Relaxed structures from a DFT study of Al on Si's site in a stack of amorphous SiO2 between TaN(001) electrodes with 4.0 more O per nm²

They can include metastable forms and reference structures, such as a clean host or a free molecule. Learned potentials proposed many of the starting structures, and made any amorphous part.

A periodic cell (AlN65O104Si46Ta65), relaxed in r2SCAN:
281
Lattice="11.2093 0 0 0 11.2093 0 0.1542 0.5646 28.8184" pbc="T T T"
Ta 10.774 2.923 0.023
Ta 9.901 7.271 0.049
N 0.009 0.73 0.072
N 8.618 2.363 0.071
N 1.712 3.233 0.057
N 6.007 4.179 0.078
N 3.365 5.962 0.104
N 7.708 6.808 0.11
N 0.885 7.593 0.058
Ta 7.192 8.942 0.107
Ta 9.101 0.193 0.24
Ta 2.212 1.016 0.199
N 10.289 5.057 0.161
N 8.188 4.695 1.638
Ta 5.2 8.587 2.041
N 6.42 2.012 2.107
N 4.033 3.903 2.097
N 1.134 5.295 2.086
N 5.52 6.364 2.136
Ta 2.611 10.252 2.064
Ta 4.164 1.699 2.169
N 10.819 2.863 2.199
Ta 1.886 3.256 2.234
N 9.913 7.267 2.222
N 3.038 8.097 2.204
Ta 9.541 9.496 2.158
Ta 6.796 10.923 2.184
N 8.845 0.455 2.31
Ta 11.053 0.61 2.27
Ta 8.563 2.641 2.302
Ta 6.198 4.234 2.297
Ta 10.188 5.018 2.322
Ta 3.245 5.938 2.251
Ta 7.756 6.658 2.33
Ta 0.958 7.49 2.285
N 7.434 8.819 2.283
N 0.523 9.706 2.279
N 4.686 10.762 2.287
N 1.99 1.108 2.355
N 4.44 1.52 4.329
Ta 6.496 2.208 4.286
Ta 10.607 2.955 4.304
Ta 3.791 3.654 4.275
Ta 1.316 5.579 4.282
Ta 5.714 6.335 4.298
Ta 9.827 7.03 4.339
N 5.039 8.397 4.258
N 2.576 10.23 4.328
N 6.925 11.213 4.339
N 0.068 0.906 4.407
Ta 8.173 4.633 4.429
N 3.542 5.85 4.441
N 0.685 7.731 4.439
N 9.401 9.222 4.382
Ta 9.142 0.21 4.485
N 8.588 2.396 4.55
N 1.578 3.401 4.454
Ta 7.186 8.98 4.5
Ta 0.33 9.899 4.532
Ta 4.785 10.547 4.508
Ta 2.242 1.276 4.584
N 5.942 4.244 4.573
N 7.745 6.82 4.634
Ta 2.902 7.987 4.565
N 10.379 5.015 4.694
Ta 4.135 1.659 6.516
N 6.336 1.943 6.498
Ta 5.296 8.621 6.504
Ta 6.825 10.963 6.53
N 8.918 0.444 6.599
Ta 11.113 0.597 6.574
Ta 1.824 3.229 6.634
N 3.861 3.857 6.559
N 8.169 4.614 6.602
Ta 3.29 6.034 6.617
Ta 1.009 7.557 6.59
Ta 9.451 9.476 6.597
Ta 2.438 10.212 6.551
N 10.764 2.823 6.748
N 1.255 5.394 6.695
N 5.576 6.381 6.703
N 9.982 7.208 6.652
N 3.155 8.192 6.706
N 7.44 8.791 6.71
N 4.614 10.729 6.674
N 2.002 1.086 6.758
Ta 8.462 2.552 6.798
Ta 5.961 4.17 6.818
N 0.373 9.638 6.791
Ta 7.834 6.666 6.886
Ta 10.383 4.987 6.954
N 4.276 1.641 8.656
Ta 6.504 2.244 8.669
N 5.168 8.537 8.679
N 2.534 10.249 8.739
N 6.823 11.162 8.689
Ta 8.994 0.183 8.787
N 11.167 0.692 8.777
Ta 8.314 4.635 8.843
N 3.407 5.923 8.757
Ta 9.837 7.156 8.812
N 0.869 7.563 8.782
Ta 2.923 8.102 8.834
N 9.466 9.282 8.784
Ta 4.801 10.636 8.818
Ta 2.132 1.197 8.93
N 8.693 2.442 8.932
N 1.787 3.318 8.855
Ta 4.036 3.827 8.889
Ta 7.28 8.961 8.921
Ta 5.63 6.353 8.991
Ta 0.422 9.801 8.982
Ta 10.786 2.959 9.054
N 6.184 4.33 9.065
Ta 1.191 5.371 9.124
N 7.715 6.816 9.108
N 10.314 5.091 9.297
O 8.727 11.31 10.643
O 3.173 8.332 10.693
O 4.623 10.858 10.712
O 2.437 1.092 10.792
O 4.174 3.682 10.812
O 7.047 9.033 10.784
O 5.192 6.682 10.851
O 0.209 9.509 10.852
O 11.002 2.474 10.982
O 1.485 5.488 11.045
O 9.521 7.689 11.442
Si 3.647 0.494 11.708
O 6.704 3.169 11.683
O 9.1 3.88 11.673
Si 4.192 7.622 11.737
Si 5.096 3.147 12.022
O 7.547 5.755 12.14
Si 10.494 8.939 12.054
Si 8.556 11.222 12.234
Si 10.038 2.669 12.262
Si 6.613 9.193 12.343
O 4.544 1.665 12.376
Si 7.743 4.173 12.521
O 5.077 8.728 12.55
Si 2.016 5.672 12.582
Si 8.488 6.986 12.605
O 9.002 1.47 12.693
O 3.188 6.804 12.688
O 9.605 10.096 12.712
O 7.069 10.721 12.711
O 2.945 10.734 12.786
O 7.537 8.153 13.168
O 5.21 4.148 13.278
O 2.712 4.389 13.262
O 0.111 8.333 13.282
O 0.821 5.931 13.622
O 10.526 3.068 13.765
O 9.485 6.491 13.755
O 8.098 3.937 14.087
Si 10.977 6.996 14.161
Si 3.974 4.471 14.277
Si 2.5 10.741 14.323
O 1.003 11.367 14.7
Si 9.368 3.248 14.94
O 4.459 5.768 15.112
O 2.117 9.348 15.152
O 3.654 11.49 15.183
O 3.742 3.251 15.289
O 8.724 1.896 15.593
O 10.966 7.221 15.738
O 6.168 2.288 15.765
Si 1.008 10.3 15.989
O 10.018 4.094 16.159
Si 4.821 2.872 16.435
Si 7.433 1.617 16.526
O 10.829 9.66 16.486
Si 4.82 5.768 16.721
O 7.08 11.247 16.708
O 8.614 7.968 16.789
Si 3.513 11.503 16.826
Si 10.24 8.154 16.861
O 6.066 6.793 16.982
O 1.948 11.059 17.119
O 5.255 4.256 17.166
O 4.098 1.735 17.316
O 3.382 6.028 17.412
O 4.554 10.421 17.422
O 10.913 2.074 17.607
Si 10.792 3.669 17.578
O 0.997 4.546 17.645
Si 7.257 7.678 17.691
Si 6.111 10.575 17.853
O 7.54 2.266 18.029
O 6.645 9.095 18.12
O 10.754 7.755 18.309
Si 2.271 5.301 18.369
O 9.863 4.153 18.848
Al 0.466 1.122 18.888
O 2.001 1.877 18.88
O 7.729 6.941 19.039
O 6.197 11.543 19.149
O 1.73 6.558 19.223
O 3.101 4.238 19.272
O 0.524 10.63 19.317
Si 7.161 1.611 19.473
Si 0.328 7.233 19.633
Si 2.701 2.799 19.931
O 8.512 1.059 20.163
Si 9.784 4.773 20.342
O 10.661 6.107 20.338
O 11.002 1.633 20.415
O 3.977 1.907 20.405
O 6.385 2.623 20.514
Si 7.867 6.763 20.636
O 0.549 8.415 20.679
O 8.269 5.211 20.804
Si 0.456 10.025 20.786
O 7.705 10.059 21.115
O 1.76 3.187 21.219
Si 8.839 11.217 21.348
O 6.614 7.533 21.446
O 8.939 7.763 21.424
Si 5.154 2.056 21.46
Si 0.242 2.669 21.497
O 10.361 3.864 21.534
O 10.257 10.472 21.509
O 1.711 10.346 21.829
Si 7.695 8.693 21.957
O 5.942 0.86 22.258
O 8.518 0.729 22.794
O 4.295 2.65 22.759
O 0.222 1.975 22.963
Si 2.273 10.247 23.33
Si 7.072 1.05 23.409
O 7.669 9.217 23.493
O 3.505 11.324 23.526
O 2.828 8.8 23.882
Si 3.712 1.688 23.956
O 7.085 2.54 24.086
O 1.006 10.496 24.31
Si 0.736 2.252 24.433
O 6.622 11.308 24.639
O 2.295 1.955 24.657
O 0.776 3.841 24.732
Si 8.385 9.155 24.939
O 5.752 4.596 25.043
O 3.971 6.649 24.983
O 8.574 7.558 24.964
O 5.125 9.079 25.032
Si 3.732 8.26 25.104
O 9.681 10.11 25.072
O 4.735 2.053 25.171
Si 6.045 3.004 25.239
O 10.477 5.777 25.173
O 11.032 1.291 25.412
Si 11.098 10.862 25.38
Si 5.969 10.284 25.678
Si 0.281 4.773 25.908
Si 4.838 5.624 25.898
Si 9.369 6.616 25.95
O 7.374 9.551 26.245
O 3.117 8.524 26.63
O 8.428 5.541 26.719
O 6.646 2.752 26.757
O 1.274 5.697 26.834
O 5.126 11.041 26.807
O 3.993 4.629 26.885
O 5.701 6.615 26.877
O 0.365 10.395 26.86
O 10.814 3.72 26.967
O 10.074 7.637 26.989
Ta 8.238 4.927 28.499
Ta 3.172 8.689 28.515
Ta 6.558 2.585 28.646
N 5.283 8.96 28.597
N 2.683 10.716 28.625
Ta 1.404 5.99 28.725
Ta 4.895 11.095 28.743
N 4.466 2.121 28.752
Ta 3.949 4.289 28.779
Ta 5.816 6.938 28.753
N 9.515 9.894 28.761
Ta 0.484 10.296 28.753
N 7.048 11.708 28.804

A periodic cell (AlN65O104Si46Ta65), relaxed in r2SCAN:
281
Lattice="11.2093 0 0 0 11.2093 0 0.1542 0.5646 28.8184" pbc="T T T"
Ta 10.777 2.895 0.015
Ta 9.907 7.242 0.044
N 0.008 0.703 0.095
N 8.622 2.33 0.077
N 1.717 3.198 0.06
N 6.008 4.146 0.088
N 10.293 5.024 0.147
N 3.36 5.923 0.105
N 7.707 6.776 0.114
N 0.881 7.561 0.054
Ta 7.191 8.906 0.115
Ta 9.099 0.153 0.249
Ta 2.222 0.982 0.205
N 8.197 4.666 1.642
Ta 5.188 8.556 2.037
N 6.421 1.984 2.12
N 4.037 3.869 2.112
N 1.139 5.272 2.07
N 5.521 6.335 2.147
Ta 2.614 10.221 2.064
Ta 4.161 1.667 2.169
N 10.82 2.835 2.193
Ta 1.882 3.229 2.237
N 9.912 7.241 2.217
N 3.032 8.06 2.201
Ta 9.539 9.466 2.16
Ta 6.794 10.895 2.198
N 8.845 0.425 2.32
Ta 11.053 0.584 2.283
Ta 8.566 2.611 2.307
Ta 6.205 4.207 2.305
Ta 10.199 4.992 2.317
Ta 3.244 5.9 2.255
Ta 7.758 6.627 2.335
Ta 0.952 7.462 2.288
N 7.424 8.789 2.283
N 0.519 9.679 2.267
N 4.686 10.731 2.299
N 1.99 1.078 2.367
N 4.435 1.494 4.33
Ta 6.489 2.183 4.298
Ta 10.6 2.937 4.299
Ta 3.78 3.621 4.285
Ta 1.307 5.552 4.284
Ta 5.704 6.316 4.312
Ta 9.821 7.011 4.336
N 5.031 8.376 4.253
N 2.564 10.184 4.335
N 0.061 0.892 4.424
Ta 8.172 4.609 4.432
N 3.535 5.817 4.439
N 0.686 7.71 4.446
N 9.389 9.202 4.383
N 6.92 11.188 4.354
Ta 9.141 0.188 4.493
N 1.569 3.369 4.469
Ta 7.173 8.955 4.504
Ta 0.319 9.877 4.53
Ta 4.77 10.524 4.522
Ta 2.233 1.234 4.597
N 8.583 2.375 4.557
N 5.933 4.221 4.572
N 7.74 6.796 4.635
Ta 2.898 7.949 4.576
N 10.371 4.998 4.7
Ta 4.126 1.604 6.521
N 6.317 1.916 6.505
Ta 5.267 8.597 6.507
Ta 6.816 10.938 6.539
N 8.903 0.425 6.598
Ta 11.095 0.582 6.587
N 3.851 3.824 6.556
N 8.156 4.599 6.608
Ta 3.286 6.023 6.617
Ta 0.996 7.523 6.602
Ta 9.46 9.454 6.605
Ta 2.454 10.304 6.556
Ta 1.817 3.229 6.65
N 1.244 5.371 6.702
N 5.557 6.362 6.71
N 9.965 7.19 6.657
N 3.108 8.221 6.698
N 7.428 8.776 6.708
N 4.625 10.703 6.714
N 1.969 1.136 6.824
Ta 8.436 2.532 6.802
N 10.742 2.811 6.759
Ta 5.946 4.146 6.815
N 0.403 9.63 6.794
Ta 7.807 6.652 6.891
Ta 10.369 4.972 6.956
N 4.24 1.614 8.674
Ta 6.487 2.229 8.675
N 5.152 8.528 8.683
N 6.806 11.141 8.702
N 11.151 0.675 8.793
Ta 8.304 4.624 8.848
N 3.387 5.915 8.771
Ta 9.827 7.135 8.812
N 0.852 7.551 8.792
Ta 2.922 8.059 8.816
N 9.462 9.256 8.79
N 2.528 10.241 8.753
Ta 8.983 11.364 8.784
N 8.673 2.425 8.934
N 1.765 3.296 8.863
Ta 3.998 3.811 8.872
Ta 7.264 8.933 8.923
Ta 4.787 10.635 8.879
Ta 2.089 1.131 9.034
Ta 10.768 2.947 9.038
N 6.163 4.314 9.05
Ta 5.617 6.335 9.002
Ta 0.407 9.79 9.003
Ta 1.167 5.367 9.145
N 7.707 6.795 9.121
N 10.302 5.07 9.297
O 8.719 11.265 10.639
O 3.161 8.347 10.678
O 4.148 3.709 10.798
O 7.029 9.007 10.787
O 4.607 10.857 10.774
O 2.442 1.05 10.883
O 5.164 6.67 10.857
O 0.209 9.502 10.878
O 10.993 2.427 10.964
O 1.429 5.486 11.063
O 9.525 7.704 11.475
O 6.71 3.223 11.642
O 9.125 3.885 11.651
Si 4.16 7.625 11.731
Si 3.694 0.529 11.812
Si 5.108 3.22 11.995
O 7.565 5.764 12.125
Si 10.494 8.95 12.095
Si 10.025 2.639 12.233
Si 8.53 11.209 12.229
Si 6.59 9.177 12.344
O 4.609 1.732 12.369
Si 7.768 4.184 12.497
O 5.054 8.716 12.55
Si 1.969 5.686 12.597
Si 8.483 6.998 12.619
O 8.937 1.478 12.651
O 3.127 6.83 12.67
O 9.598 10.113 12.736
O 7.044 10.707 12.704
O 3.11 10.906 13.053
O 5.213 4.235 13.236
O 7.517 8.152 13.182
O 2.702 4.414 13.256
O 0.088 8.346 13.344
O 10.528 2.992 13.738
O 0.794 5.942 13.663
O 9.458 6.489 13.778
O 8.116 3.903 14.052
Si 3.984 4.574 14.24
Si 10.939 6.999 14.207
Si 2.523 10.979 14.553
O 0.909 11.398 14.697
Si 9.363 3.18 14.905
O 4.441 5.929 14.996
O 3.8 3.42 15.33
O 2.188 9.528 15.32
O 3.399 0.68 15.558
O 8.72 1.841 15.604
O 6.27 2.529 15.746
O 10.882 7.216 15.787
Si 0.904 10.353 15.997
O 10.029 4.052 16.089
Si 4.937 3.105 16.443
Si 7.393 1.678 16.537
O 10.747 9.662 16.478
Si 4.802 5.971 16.603
O 6.8 11.382 16.715
O 5.982 7.055 16.843
O 8.543 8.122 16.854
Si 10.175 8.175 16.907
O 5.373 4.53 17.087
O 1.616 11.214 17.202
Si 3.246 0.746 17.261
O 3.345 6.148 17.291
O 4.325 2.039 17.449
O 11.108 2.102 17.549
Si 10.838 3.669 17.485
O 1.006 4.6 17.51
Si 7.13 7.866 17.674
O 4.265 10.749 17.757
Si 5.883 10.751 17.935
O 7.602 2.279 18.055
O 6.435 9.247 18.103
Si 2.276 5.347 18.226
O 10.709 7.737 18.347
Al 0.637 0.89 18.646
O 2.339 1.587 18.645
O 9.881 4.162 18.722
O 3.151 4.181 18.965
O 7.543 7.028 18.99
O 1.738 6.53 19.183
O 6.232 0.413 19.256
O 0.593 10.458 19.321
Si 7.235 1.66 19.518
Si 0.334 7.189 19.639
Si 2.853 2.762 19.686
O 8.585 1.091 20.213
O 11.214 1.508 20.171
Si 9.793 4.725 20.233
O 4.085 1.964 20.34
O 10.722 6.016 20.338
O 6.476 2.684 20.574
Si 7.833 6.76 20.551
O 8.282 5.212 20.655
O 0.546 8.321 20.746
O 1.786 3.183 20.84
Si 0.487 9.94 20.81
O 7.737 10.045 21.098
Si 0.322 2.585 21.251
O 10.346 3.69 21.336
O 8.945 7.746 21.299
Si 8.871 11.195 21.359
Si 5.217 2.079 21.456
O 6.628 7.5 21.46
O 10.301 10.47 21.517
O 1.75 10.275 21.837
Si 7.726 8.662 21.919
O 5.974 0.861 22.244
O 4.287 2.616 22.728
O 8.545 0.684 22.816
O 0.421 1.967 22.754
Si 2.314 10.188 23.335
Si 7.093 1.016 23.412
O 7.719 9.168 23.46
O 3.531 11.283 23.53
Si 3.728 1.653 23.939
O 2.873 8.744 23.879
O 7.109 2.499 24.103
Si 0.757 2.229 24.283
O 1.054 10.426 24.323
O 2.305 1.953 24.615
O 0.717 3.804 24.64
O 6.613 11.255 24.611
Si 8.405 9.107 24.919
O 5.77 4.555 25.048
O 3.98 6.596 24.994
O 8.572 7.507 24.961
O 9.71 10.05 25.036
Si 3.753 8.208 25.119
O 5.151 9.019 25.051
O 11.004 1.266 25.208
O 4.748 2.019 25.152
Si 6.061 2.964 25.25
O 10.468 5.728 25.176
Si 11.104 10.845 25.325
Si 5.986 10.24 25.675
Si 0.275 4.699 25.872
Si 4.852 5.576 25.908
Si 9.367 6.572 25.954
O 7.405 9.523 26.223
O 3.123 8.483 26.634
O 8.428 5.499 26.726
O 6.649 2.709 26.768
O 1.277 5.621 26.803
O 0.337 10.462 26.846
O 5.149 11.004 26.804
O 10.842 3.642 26.947
O 4.008 4.579 26.892
O 5.709 6.573 26.885
O 10.075 7.602 26.983
Ta 8.235 4.891 28.507
Ta 3.176 8.658 28.527
N 5.29 8.923 28.588
N 2.68 10.685 28.625
Ta 6.556 2.551 28.661
Ta 1.403 5.935 28.689
Ta 0.474 10.281 28.734
Ta 4.902 11.057 28.742
N 4.47 2.082 28.753
Ta 3.954 4.256 28.792
Ta 5.815 6.904 28.759
N 9.512 9.856 28.761
N 7.049 11.673 28.815

A periodic cell (AlN65O104Si46Ta65), relaxed in r2SCAN:
281
Lattice="11.2093 0 0 0 11.2093 0 0.1542 0.5646 28.8184" pbc="T T T"
Ta 10.749 2.88 0.038
Ta 3.764 3.665 0.017
N 6.856 11.082 0.01
N 11.181 0.69 0.14
N 8.594 2.303 0.1
N 1.683 3.166 0.08
N 5.97 4.122 0.115
N 3.324 5.896 0.131
N 7.672 6.752 0.137
Ta 9.87 7.199 0.066
N 0.834 7.544 0.075
Ta 2.193 0.955 0.229
N 10.259 4.999 0.161
Ta 7.155 8.892 0.163
Ta 9.06 0.117 0.279
N 8.171 4.635 1.66
N 6.397 1.955 2.141
N 4.014 3.849 2.15
N 1.105 5.249 2.084
Ta 5.166 8.531 2.07
Ta 2.597 10.184 2.078
Ta 4.14 1.645 2.199
N 10.795 2.811 2.221
N 5.493 6.307 2.173
N 9.884 7.214 2.241
N 3.008 8.031 2.223
Ta 9.506 9.44 2.193
Ta 6.772 10.874 2.211
Ta 11.03 0.555 2.315
Ta 8.543 2.582 2.33
Ta 1.856 3.21 2.261
Ta 6.18 4.179 2.331
Ta 10.168 4.966 2.341
Ta 3.213 5.874 2.277
Ta 0.923 7.434 2.307
N 7.398 8.76 2.323
N 0.489 9.649 2.264
N 4.664 10.706 2.328
N 8.824 0.402 2.356
N 1.969 1.048 2.383
Ta 7.731 6.594 2.358
Ta 6.471 2.152 4.318
Ta 10.582 2.899 4.328
Ta 3.77 3.588 4.307
Ta 1.294 5.516 4.305
Ta 5.687 6.289 4.339
N 5.013 8.344 4.272
N 2.537 10.145 4.349
N 4.424 1.463 4.363
Ta 9.812 6.98 4.369
N 9.369 9.172 4.403
N 6.896 11.153 4.388
Ta 9.114 0.162 4.531
N 0.048 0.856 4.452
N 1.558 3.332 4.491
Ta 8.158 4.575 4.455
N 3.52 5.784 4.463
N 0.675 7.679 4.46
Ta 7.149 8.927 4.54
Ta 0.297 9.848 4.534
Ta 4.744 10.49 4.548
Ta 2.223 1.198 4.614
N 8.564 2.346 4.585
N 5.921 4.192 4.599
N 7.728 6.769 4.646
Ta 2.883 7.914 4.6
N 10.357 4.962 4.716
N 6.311 1.901 6.537
Ta 5.245 8.569 6.528
N 8.884 0.408 6.641
Ta 11.057 0.551 6.612
Ta 4.117 1.559 6.556
N 3.84 3.784 6.575
N 8.127 4.576 6.631
Ta 3.286 5.99 6.64
Ta 0.995 7.479 6.618
Ta 9.463 9.432 6.622
Ta 2.516 10.298 6.573
Ta 6.825 10.913 6.581
Ta 1.819 3.187 6.668
N 1.238 5.328 6.724
N 5.553 6.337 6.725
N 9.966 7.172 6.666
N 3.094 8.189 6.727
N 7.42 8.746 6.721
N 1.945 1.1 6.842
Ta 8.432 2.516 6.839
N 10.737 2.785 6.781
Ta 5.922 4.125 6.842
N 0.439 9.615 6.766
N 4.662 10.681 6.767
Ta 7.817 6.625 6.896
Ta 10.347 4.95 6.975
N 4.233 1.573 8.706
Ta 6.501 2.201 8.72
N 5.156 8.508 8.701
N 11.15 0.634 8.799
N 3.395 5.887 8.795
Ta 9.821 7.104 8.847
N 0.863 7.501 8.804
Ta 2.929 8.021 8.847
N 9.475 9.231 8.8
N 2.554 10.211 8.778
N 6.787 11.126 8.754
Ta 8.974 11.339 8.826
N 1.776 3.258 8.867
Ta 4 3.784 8.885
Ta 8.341 4.565 8.882
Ta 7.274 8.939 8.915
N 8.691 2.376 8.962
Ta 10.78 2.9 9.044
Ta 5.635 6.284 9.006
Ta 0.429 9.762 8.953
Ta 4.766 10.605 8.971
Ta 2.103 1.093 9.075
N 6.186 4.28 9.07
N 7.706 6.765 9.102
Ta 1.196 5.328 9.165
N 10.341 5.032 9.318
O 3.191 8.293 10.712
O 8.736 11.247 10.687
O 4.166 3.633 10.812
O 7.054 8.983 10.785
O 0.28 9.442 10.826
O 2.414 0.992 10.925
O 11.085 2.347 10.948
O 5.208 6.627 10.865
O 4.559 10.809 10.859
O 1.534 5.371 11.068
O 9.586 7.575 11.307
O 6.712 3.01 11.584
O 9.107 3.644 11.553
Si 4.21 7.572 11.75
Si 3.615 0.453 11.918
O 7.642 5.593 11.933
Si 5.118 3.103 11.991
Si 10.582 8.792 11.991
Si 10.111 2.521 12.215
Si 8.64 11.078 12.28
Si 7.776 4.021 12.405
Si 6.666 9.072 12.357
O 4.542 1.668 12.455
Si 8.551 6.83 12.453
Si 2.101 5.544 12.597
O 5.117 8.651 12.578
O 3.205 6.739 12.686
O 9.67 9.905 12.679
O 9.161 1.297 12.769
O 7.163 10.572 12.789
O 7.589 7.953 13.077
O 5.382 4.163 13.19
O 0.219 8.1 13.155
O 2.974 10.861 13.153
O 2.891 4.304 13.267
O 10.638 3.069 13.645
O 9.565 6.294 13.564
O 0.912 5.721 13.654
O 8.18 3.838 13.961
Si 11.028 6.798 14.071
Si 4.18 4.504 14.235
O 0.759 0.374 14.611
Si 2.321 11.015 14.658
Si 9.51 3.288 14.825
O 4.599 5.878 14.974
O 4.074 3.364 15.347
O 3.382 0.636 15.547
O 1.819 9.699 15.514
O 10.93 7.011 15.643
O 10.294 9.447 15.612
O 9.007 1.978 15.652
Si 0.335 10.476 15.816
O 6.573 2.686 15.893
O 10.154 4.258 15.938
Si 5.176 3.174 16.523
Si 10.083 8.106 16.505
Si 7.724 1.811 16.621
Si 4.85 6.03 16.592
O 8.499 7.768 16.568
O 7.263 11.474 16.711
O 5.94 7.172 16.87
Si 3.735 0.692 17.156
O 5.409 4.627 17.198
O 3.393 6.301 17.205
O 11.293 11.086 17.228
Si 10.941 3.985 17.371
O 1.014 5.013 17.404
O 4.781 10.674 17.422
O 4.617 2.042 17.485
O 0.176 2.493 17.574
Si 7.243 7.803 17.593
Si 6.329 10.766 17.85
O 10.687 8.092 17.997
O 2.499 0.75 18.102
O 6.906 9.293 18.071
O 7.868 2.369 18.162
Si 2.248 5.712 18.173
Al 0.798 1.026 18.339
O 9.88 4.442 18.538
O 7.641 6.996 18.929
O 1.737 7.01 18.977
O 2.97 4.588 19.126
O 6.461 0.445 19.205
Si 0.271 7.6 19.326
Si 7.381 1.731 19.579
O 0.431 11.43 19.846
O 1.316 2.561 19.948
Si 9.876 5.005 20.04
O 10.713 6.371 20.033
Si 2.719 3.416 20.188
O 3.971 2.407 20.327
O 8.711 1.246 20.396
O 0.415 8.803 20.354
O 6.458 2.715 20.536
Si 7.877 6.849 20.513
O 8.388 5.32 20.65
Si 0.446 10.307 20.926
O 10.537 3.971 21.096
O 7.782 10.146 21.118
O 8.959 7.838 21.3
Si 5.164 2.151 21.4
Si 0.674 3.164 21.361
O 6.636 7.595 21.358
Si 8.872 11.293 21.517
O 2.072 4.017 21.603
O 10.295 10.602 21.814
Si 7.722 8.739 21.893
O 1.748 10.292 21.944
O 5.92 0.87 22.108
O 0.371 2.145 22.585
O 4.281 2.547 22.76
O 8.424 0.715 22.956
Si 6.917 1.01 23.396
Si 2.326 10.156 23.428
O 7.664 9.171 23.451
O 3.56 11.227 23.641
O 2.859 8.69 23.91
Si 3.683 1.621 23.971
O 6.926 2.48 24.102
Si 0.669 2.245 24.171
O 1.085 10.379 24.437
O 2.198 1.911 24.481
O 6.346 11.23 24.527
O 0.635 3.793 24.625
Si 8.364 9.099 24.901
O 10.9 1.242 25.016
O 3.894 6.543 25.046
O 8.506 7.497 24.979
O 9.7 9.997 24.996
O 5.717 4.553 25.087
O 5.115 8.926 25.128
O 4.593 2.067 25.242
O 10.405 5.706 25.202
Si 3.698 8.154 25.179
Si 5.949 2.958 25.299
Si 11.051 10.844 25.304
Si 5.902 10.213 25.672
Si 0.215 4.669 25.885
Si 4.791 5.551 25.958
Si 9.305 6.561 25.974
O 7.376 9.591 26.17
O 8.371 5.484 26.747
O 3.057 8.454 26.677
O 6.59 2.679 26.787
O 1.231 5.582 26.811
O 5.093 10.974 26.825
O 3.963 4.54 26.933
O 5.654 6.555 26.918
O 0.219 10.559 26.864
O 10.807 3.597 26.958
O 10.024 7.585 27.001
Ta 8.19 4.861 28.527
Ta 3.129 8.639 28.576
N 5.252 8.902 28.623
N 2.629 10.672 28.627
Ta 6.525 2.523 28.687
Ta 1.374 5.897 28.698
Ta 0.432 10.286 28.74
N 4.437 2.058 28.781
Ta 5.782 6.885 28.79
N 9.486 9.812 28.801
Ta 4.855 11.04 28.762
